Relaxed surfaces of Ba3SiO (I4/mcm)

Miller indices refer to the conventional cell with roughly a = 7.5 Å, c = 10.8 Å. A slab's termination, or an adsorbate's site, needn't be the most stable one. Unless it was free, the lattice is the bulk crystal's, which may come from another functional.

A (100) slab (18 Ba, 6 O and 6 Si atoms), relaxed in r2SCAN with the first 10 atoms held:
30
Lattice="7.5634 0 0 0 10.7783 0 0 0 26.3568" pbc="T T F"
Ba 1.497 0 11.682
Ba 6.067 5.389 11.682
O 3.782 0 13.178
Si 0 2.695 13.178
Ba 3.782 2.695 13.178
O 3.782 5.389 13.178
Si 0 8.084 13.178
Ba 3.782 8.084 13.178
Ba 6.067 0 14.675
Ba 1.497 5.389 14.675
Ba 2.547 0 8.018
Ba 5.017 5.389 8.018
O 0.395 0 9.386
Ba 0 2.695 9.423
O 7.169 5.389 9.386
Ba 0 8.084 9.423
Si 3.782 2.695 9.57
Si 3.782 8.084 9.57
Ba 5.357 0 10.856
Ba 2.207 5.389 10.856
Ba 2.207 0 15.501
Ba 5.357 5.389 15.501
Si 3.782 2.695 16.787
Si 3.782 8.084 16.787
Ba 0 2.695 16.934
Ba 0 8.084 16.934
O 7.169 0 16.971
O 0.395 5.389 16.971
Ba 5.017 0 18.339
Ba 2.547 5.389 18.339

A (112) slab (18 Ba, 6 O and 6 Si atoms), relaxed in r2SCAN with the first 14 atoms held:
30
Lattice="7.5925 0 0 0 10.6962 0 0 0 27.1884" pbc="T T F"
Ba 5.738 0 11.696
Ba 5.738 5.348 11.696
Ba 1.942 5.905 11.696
Ba 1.942 10.139 11.696
Ba 0.451 2.674 13.199
O 0.058 0 13.594
Si 3.854 2.674 13.594
O 0.058 5.348 13.594
Si 3.854 8.022 13.594
Ba 7.258 8.022 13.99
Ba 1.971 0 15.492
Ba 5.767 0.557 15.492
Ba 5.767 4.791 15.492
Ba 1.971 5.348 15.492
Ba 1.146 0.005 8.292
Ba 1.146 5.343 8.292
Ba 4.189 8.022 9.228
O 3.319 5.449 9.601
O 3.319 10.595 9.601
Ba 3.688 2.674 9.882
Si 0.115 2.674 9.959
Si 7.5 8.022 9.97
Si 0.146 2.674 17.22
Si 0.055 8.022 17.232
Ba 4.102 8.022 17.477
O 3.289 0.03 17.675
O 3.289 5.318 17.675
Ba 3.719 2.674 17.932
Ba 1.111 5.461 18.953
Ba 1.111 10.584 18.953

A (101) slab (36 Ba, 12 O and 12 Si atoms), relaxed in r2SCAN with the first 32 atoms held:
60
Lattice="7.5634 0 0 0 13.1673 0 0 0 34.3734" pbc="T T F"
O 0 0.067 12.543
O 3.782 6.651 12.543
Ba 6.067 5.791 13.769
Ba 2.285 12.375 13.769
Ba 0 2.273 14.091
Si 3.782 2.273 14.091
Si 0 8.856 14.091
Ba 3.782 8.856 14.091
Ba 2.285 5.338 14.414
Ba 6.067 11.922 14.414
O 0 4.478 15.639
O 3.782 11.062 15.639
Ba 5.278 3.619 16.864
Ba 1.497 10.202 16.864
Si 0 0.1 17.187
Ba 3.782 0.1 17.187
Ba 0 6.684 17.187
Si 3.782 6.684 17.187
Ba 1.497 3.166 17.509
Ba 5.278 9.75 17.509
O 3.782 2.306 18.735
O 0 8.89 18.735
Ba 6.067 1.446 19.96
Ba 2.285 8.03 19.96
Si 0 4.512 20.282
Ba 3.782 4.512 20.282
Ba 0 11.095 20.282
Si 3.782 11.095 20.282
Ba 2.285 0.994 20.605
Ba 6.067 7.577 20.605
O 0 0.134 21.83
O 3.782 6.718 21.83
Ba 4.052 3.274 7.573
Ba 2.25 9.455 8.234
Ba 0.13 6.111 8.286
Si 3.488 6.364 8.333
O 0.271 8.538 9.467
O 3.632 2.25 9.646
Ba 1.436 1.496 10.543
Ba 5.332 8.016 10.492
Ba 5.181 0.814 11.121
Ba 3.981 4.381 11.121
Si 3.607 10.89 11.088
Si 7.456 4.371 11.156
Ba 0.077 10.769 11.191
Ba 1.602 7.348 11.369
Ba 1.602 6.02 23.004
Ba 0.077 2.599 23.183
Si 7.456 8.997 23.217
Si 3.607 2.478 23.285
Ba 3.981 8.987 23.252
Ba 5.181 12.555 23.252
Ba 1.436 11.872 23.831
Ba 5.332 5.352 23.881
O 3.632 11.118 24.727
O 0.271 4.83 24.906
Si 3.488 7.004 26.04
Ba 2.25 3.914 26.14
Ba 0.13 7.257 26.088
Ba 4.052 10.094 26.801

A (110) slab (18 Ba, 6 O and 6 Si atoms), relaxed in r2SCAN with the first 10 atoms held:
30
Lattice="7.5925 0 0 -0.0581 7.5922 0 0 0 29.7277" pbc="T T F"
Ba 1.884 1.898 13.248
O 0 0 13.805
Ba 5.68 1.898 13.805
O 3.767 3.796 13.805
Ba 1.855 5.694 13.805
Ba 5.651 5.694 14.363
Si 3.796 0 16.48
Ba 0.393 0.396 16.48
Ba 3.375 3.4 16.48
Si -0.029 3.796 16.48
Ba 5.651 5.694 7.707
Ba 5.68 1.898 8.612
O 3.872 3.902 8.595
Ba 1.855 5.694 8.612
O 7.43 7.487 8.595
Ba 1.884 1.898 8.7
Si 3.738 0.058 10.943
Si 0.029 3.738 10.943
Ba 4.174 4.207 11.123
Ba 7.127 7.182 11.123
Ba 5.651 5.694 18.825
Ba 5.68 1.898 19.1
Ba 1.855 5.694 19.1
O 0.019 0.019 19.256
O 3.749 3.777 19.256
Ba 1.884 1.898 19.709
Si 7.437 3.921 21.282
Si 3.864 7.467 21.282
Ba 4.013 4.044 21.925
Ba 7.289 7.345 21.925
